Relaxed crystal structures

Mg3HgS4 (P-43m), relaxed in HSE06:
{"group": "P-43m", "cell": {"a": 5.723}, "sites": [["Mg", "3c", 0, 0.5, 0.5], ["Hg", "1a", 0, 0, 0], ["S", "4e", 0.258, 0.258, 0.258]]}

Hg3BeS4 (I-42m), relaxed in HSE06:
{"group": "I-42m", "cell": {"a": 5.652, "c": 11.191}, "sites": [["Hg", "2a", 0, 0, 0], ["Hg", "4d", 0, 0.5, 0.25], ["Be", "2b", 0, 0, 0.5], ["S", "8i", 0.217, 0.217, 0.3897]]}

Cd3BeS4 (I-42m), relaxed in HSE06:
{"group": "I-42m", "cell": {"a": 5.633, "c": 11.128}, "sites": [["Cd", "2a", 0, 0, 0], ["Cd", "4d", 0, 0.5, 0.25], ["Be", "2b", 0, 0, 0.5], ["S", "8i", 0.2183, 0.2183, 0.3888]]}

Cu3TaS4 (P-43m), relaxed in HSE06:
{"group": "P-43m", "cell": {"a": 5.58}, "sites": [["Cu", "3c", 0, 0.5, 0.5], ["Ta", "1b", 0.5, 0.5, 0.5], ["S", "4e", 0.2625, 0.2625, 0.2625]]}

Zn3BeS4 (R3m), relaxed in HSE06:
{"group": "R3m", "cell": {"a": 3.739, "c": 36.762}, "sites": [["Zn", "3a", 0, 0, 0], ["Zn", "3a", 0, 0, 0.2468], ["Zn", "3a", 0, 0, 0.4934], ["Be", "3a", 0, 0, 0.7463], ["S", "3a", 0, 0, 0.1833], ["S", "3a", 0, 0, 0.4297], ["S", "3a", 0, 0, 0.6896], ["S", "3a", 0, 0, 0.9365]]}

Zn3BeS4 (I-42m), relaxed in HSE06:
{"group": "I-42m", "cell": {"a": 5.286, "c": 10.524}, "sites": [["Zn", "2a", 0, 0, 0], ["Zn", "4d", 0, 0.5, 0.25], ["Be", "2b", 0, 0, 0.5], ["S", "8i", 0.2316, 0.2316, 0.3826]]}
